Relaxed point defects in InGaO3 (R3m)

Each is one defect in a periodic cell, named by the atoms that it adds and removes. Nearby atoms may have rearranged, and its site needn't be the most stable one. Unless it was free, the lattice is the bulk crystal's, which may come from another functional.

In in place of one O atom (Ga16In17O47, charge +2, atomic moments summing to 0.8 μB), loosely relaxed in r2SCAN:
80
Lattice="6.6182 -3.821 -6.0688 0 7.642 -6.0688 6.6182 3.821 6.0688" pbc="T T T"
Ga 3.34 5.73 -9.089
In 6.601 3.939 -8.171
O 6.617 0.037 -7.165
O 8.196 2.912 -7.171
O 5.031 2.914 -7.122
O 3.338 5.721 -7.104
O 9.894 5.719 -7.113
O 6.615 5.639 -6.913
In 6.612 1.824 -5.878
In 4.906 4.828 -5.751
In 8.33 4.834 -5.767
O 6.619 -1.874 -5.182
O 4.914 0.915 -5.013
O 8.319 0.925 -5.021
O 3.256 3.777 -4.999
O 6.628 3.759 -4.969
O 9.973 3.779 -5.008
O 1.633 6.69 -5.018
O 11.594 6.684 -5.045
O 4.949 6.788 -4.967
O 8.29 6.789 -4.968
Ga 6.629 -1.585 -3.367
O 4.97 4.784 -3.176
O 8.269 4.788 -3.17
Ga 1.921 6.483 -3.17
Ga 11.332 6.484 -3.193
O 6.616 1.893 -3.119
O 9.937 1.892 -3.058
Ga 9.903 -1.906 -3.026
O 4.963 -0.885 -3.003
O 8.286 -0.872 -3.007
Ga 4.941 0.993 -3.005
Ga 8.295 1.002 -3.006
O 3.301 1.889 -3.048
Ga 3.355 3.754 -3.019
Ga 6.621 3.806 -2.982
Ga 9.877 3.757 -3.019
O 1.714 4.671 -3.036
O 11.517 4.67 -3.032
Ga 5.01 6.706 -3.006
Ga 8.234 6.708 -3.004
O 3.355 7.635 -3.023
O 9.893 7.629 -3.015
O 6.621 7.661 -3.016
O 1.666 0.935 -1.104
O 11.57 0.94 -1.107
O 4.985 0.995 -1.056
O 8.25 0.999 -1.057
O 3.379 3.838 -1.081
O 6.618 3.823 -1.073
O 9.855 3.833 -1.08
O 4.969 6.638 -1.074
O 8.265 6.642 -1.071
O 6.622 9.558 -1.093
In 1.695 2.878 -0.117
In 11.54 2.878 -0.114
In 4.97 8.574 -0.059
In 3.32 0.025 -0.025
In 6.618 0.022 0.021
In 9.914 0.026 -0.035
In 3.333 5.717 0.033
In 9.905 5.717 0.028
In 8.266 8.576 -0.046
In 4.969 2.862 0.077
In 8.27 2.862 0.083
In 6.62 5.724 0.053
O 3.253 1.909 1.066
O 6.618 1.916 1.079
O 9.986 1.903 1.068
O 4.976 4.769 1.073
O 8.263 4.771 1.074
O 6.614 7.674 1.051
Ga 6.621 1.918 3.019
O 4.948 2.846 3.003
O 8.297 2.844 2.998
Ga 4.972 4.759 3.013
Ga 8.268 4.757 3.015
O 6.62 5.731 3.009
Ga 6.615 7.637 3.009
In 6.617 3.817 5.986

In in place of one O atom (Ga16In17O47, charge +4, atomic moments summing to 0.7 μB), loosely relaxed in r2SCAN:
80
Lattice="6.6182 -3.821 -6.0688 0 7.642 -6.0688 6.6182 3.821 6.0688" pbc="T T T"
O 6.618 3.846 -9.122
O 6.618 0.008 -7.205
O 5.027 2.774 -7.159
O 8.21 2.773 -7.159
O 3.151 5.839 -7.231
O 10.084 5.84 -7.231
O 6.618 5.646 -7.037
In 4.727 4.739 -6.578
In 8.51 4.739 -6.578
In 6.618 1.814 -6.059
In 3.333 1.901 -5.98
In 9.905 1.901 -5.981
In 1.638 4.803 -5.979
In 11.597 4.803 -5.979
O 6.618 -1.888 -5.129
O 3.434 3.9 -5.058
O 9.803 3.9 -5.058
O 4.991 0.891 -5.011
O 8.246 0.892 -5.011
O 5.005 6.619 -4.973
O 8.231 6.619 -4.974
O 1.655 6.732 -5.034
O 11.581 6.732 -5.034
In 6.618 5.208 -4.641
Ga 6.618 -1.917 -3.25
O 6.618 1.981 -3.177
O 3.342 1.942 -3.112
O 9.894 1.942 -3.111
Ga 3.368 3.828 -3.051
Ga 9.869 3.828 -3.051
O 1.7 4.756 -3.13
O 11.536 4.756 -3.128
Ga 1.627 6.65 -3.113
Ga 11.61 6.65 -3.112
O 5.005 -0.984 -2.964
O 8.231 -0.984 -2.964
Ga 4.946 0.946 -3.049
Ga 8.289 0.945 -3.049
Ga 1.662 0.989 -3.042
Ga 11.574 0.989 -3.042
O 5.174 4.746 -3.031
O 8.063 4.746 -3.031
O 6.619 7.576 -3.001
O 3.252 7.67 -2.978
O 9.985 7.67 -2.977
Ga 6.618 9.527 -3.014
Ga 4.908 6.771 -2.869
Ga 8.328 6.77 -2.869
Ga 6.618 3.636 -2.433
O 1.676 0.945 -1.129
O 11.56 0.945 -1.129
O 4.962 1.01 -1.083
O 8.273 1.009 -1.082
O 3.384 3.848 -1.088
O 9.852 3.848 -1.088
O 6.617 9.556 -1.092
O 4.938 6.693 -0.986
O 8.298 6.692 -0.985
O 6.619 3.786 -0.691
In 6.617 0.078 -0.123
In 1.671 2.867 -0.128
In 11.566 2.867 -0.128
In 3.309 0.023 -0.008
In 9.927 0.022 -0.009
In 6.618 5.786 0.165
In 4.923 2.86 0.27
In 8.314 2.86 0.271
O 6.618 1.789 1.109
O 3.22 1.882 1.051
O 10.016 1.882 1.05
O 4.928 4.844 1.101
O 8.309 4.844 1.101
O 6.618 7.701 1.079
O 4.975 2.879 2.851
O 8.261 2.879 2.851
Ga 3.316 1.957 2.956
Ga 9.92 1.957 2.956
O 6.618 5.75 2.981
Ga 6.618 7.646 3.015
In 6.618 3.834 6.001
